Relaxed structures: Be3PAs

In Be3PAs, a fraction x of the As atoms was replaced by Bi. Every composition used one cell of 10 atoms with 2 of these sites, and the atoms and the lattice relaxed.

Be3PAs (Pmm2), relaxed in PBE (VASP):
{"group": "Pmm2", "cell": {"a": 3.608, "b": 3.651, "c": 5.29}, "sites": [["As", "1c", 0.5, 0, 0.8744], ["Be", "1a", 0, 0, 0.1383], ["Be", "1d", 0.5, 0.5, 0.135], ["Be", "1d", 0.5, 0.5, 0.6186], ["P", "1b", 0, 0.5, 0.3776]]}

Be3PAs (Pmm2), relaxed in PBEsol (GPAW):
{"group": "Pmm2", "cell": {"a": 3.594, "b": 3.636, "c": 5.262}, "sites": [["As", "1c", 0.5, 0, 0.8734], ["Be", "1a", 0, 0, 0.138], ["Be", "1d", 0.5, 0.5, 0.1345], ["Be", "1d", 0.5, 0.5, 0.6193], ["P", "1b", 0, 0.5, 0.3787]]}

Be3PAs (Pmm2), relaxed in r2SCAN (VASP):
{"group": "Pmm2", "cell": {"a": 3.608, "b": 3.649, "c": 5.282}, "sites": [["As", "1a", 0, 0, 0.8757], ["Be", "1b", 0, 0.5, 0.1346], ["Be", "1b", 0, 0.5, 0.6197], ["Be", "1c", 0.5, 0, 0.1375], ["P", "1d", 0.5, 0.5, 0.3764]]}

Be6P2BiAs (Fmm2), relaxed in PBEsol (GPAW):
{"group": "Fmm2", "cell": {"a": 7.28, "b": 7.507, "c": 10.894}, "sites": [["As", "4a", 0, 0, 0.3076], ["Be", "8c", 0, 0.2206, 0.448], ["Be", "8c", 0, 0.2362, 0.1786], ["Be", "8d", 0.2393, 0, 0.1738], ["Bi", "4a", 0, 0, 0.8251], ["P", "8b", 0.25, 0.25, 0.0613]]}

Be6P2BiAs (Fmm2), relaxed in r2SCAN (VASP):
{"group": "Fmm2", "cell": {"a": 7.331, "b": 7.551, "c": 10.914}, "sites": [["As", "4a", 0, 0, 0.3066], ["Be", "8c", 0, 0.2218, 0.4472], ["Be", "8c", 0, 0.2358, 0.1788], ["Be", "8d", 0.2393, 0, 0.1748], ["Bi", "4a", 0, 0, 0.8232], ["P", "8b", 0.25, 0.25, 0.0623]]}

Be3PBi (Pmm2), relaxed in PBE (VASP):
{"group": "Pmm2", "cell": {"a": 3.639, "b": 3.859, "c": 5.864}, "sites": [["Be", "1b", 0, 0.5, 0.1561], ["Be", "1b", 0, 0.5, 0.5829], ["Be", "1c", 0.5, 0, 0.1728], ["Bi", "1a", 0, 0, 0.8599], ["P", "1d", 0.5, 0.5, 0.3722]]}

Be3PBi (Pmm2), relaxed in PBEsol (GPAW):
{"group": "Pmm2", "cell": {"a": 3.625, "b": 3.839, "c": 5.804}, "sites": [["Be", "1b", 0, 0.5, 0.1545], ["Be", "1b", 0, 0.5, 0.5851], ["Be", "1c", 0.5, 0, 0.172], ["Bi", "1a", 0, 0, 0.859], ["P", "1d", 0.5, 0.5, 0.3733]]}
